Relaxed structures from a DFT study of gaseous SiI(OMe)3; name: iodotrimethoxysilane

They can include metastable forms and fragments. An ion may have rearranged or come apart. Learned potentials proposed many of the starting structures.

The neutral form of SiI(OMe)3 (3 C, 9 H, 1 I, 3 O and 1 Si atoms, singlet), relaxed in ωB97X-D3(BJ):
17
pbc="F F F"
Si -0.028 0.033 0.039
I -1.307 1.393 1.604
C 0.051 1.929 -1.866
O -0.261 0.604 -1.456
H 1.129 2.129 -1.759
H -0.512 2.666 -1.269
H -0.232 2.033 -2.923
C -1.879 -1.909 -0.121
O -0.544 -1.496 0.138
H -1.936 -2.995 0.037
H -2.165 -1.681 -1.161
H -2.584 -1.408 0.564
C 2.07 -0.279 1.689
O 1.537 0.121 0.434
H 3.152 -0.089 1.676
H 1.894 -1.353 1.865
H 1.613 0.299 2.51

The cation of SiI(OMe)3 (3 C, 9 H, 1 I, 3 O and 1 Si atoms, charge +1, doublet), relaxed in ωB97X-D3(BJ):
17
pbc="F F F"
Si -0.149 0.198 0.205
I -1.413 1.455 2.108
C 0.134 1.835 -1.985
O -0.569 0.892 -1.15
H 1.205 1.849 -1.736
H -0.304 2.832 -1.838
H -0.005 1.522 -3.027
C -1.906 -1.883 -0.183
O -0.919 -1.148 0.577
H -1.423 -2.781 -0.592
H -2.308 -1.265 -0.997
H -2.709 -2.178 0.505
C 2.104 -0.302 1.678
O 1.376 0.33 0.608
H 3.17 -0.107 1.507
H 1.917 -1.385 1.679
H 1.8 0.134 2.641

The anion of SiI(OMe)3 (3 C, 9 H, 1 I, 3 O and 1 Si atoms, charge -1, doublet), relaxed in ωB97X-D3(BJ):
17
pbc="F F F"
Si 0.229 0.775 -0.438
I -1.73 3.004 -0.106
C -1.925 -0.587 -1.326
O -0.93 -0.442 -0.342
H -1.497 -0.895 -2.3
H -2.632 -1.371 -1.001
H -2.485 0.353 -1.472
C 2.122 -1.104 -0.817
O 1.521 0.085 -1.282
H 2.688 -0.932 0.116
H 1.37 -1.89 -0.617
H 2.82 -1.478 -1.588
C 0.057 0.903 2.274
O 0.845 0.779 1.113
H -0.855 0.284 2.211
H -0.256 1.948 2.436
H 0.657 0.567 3.14
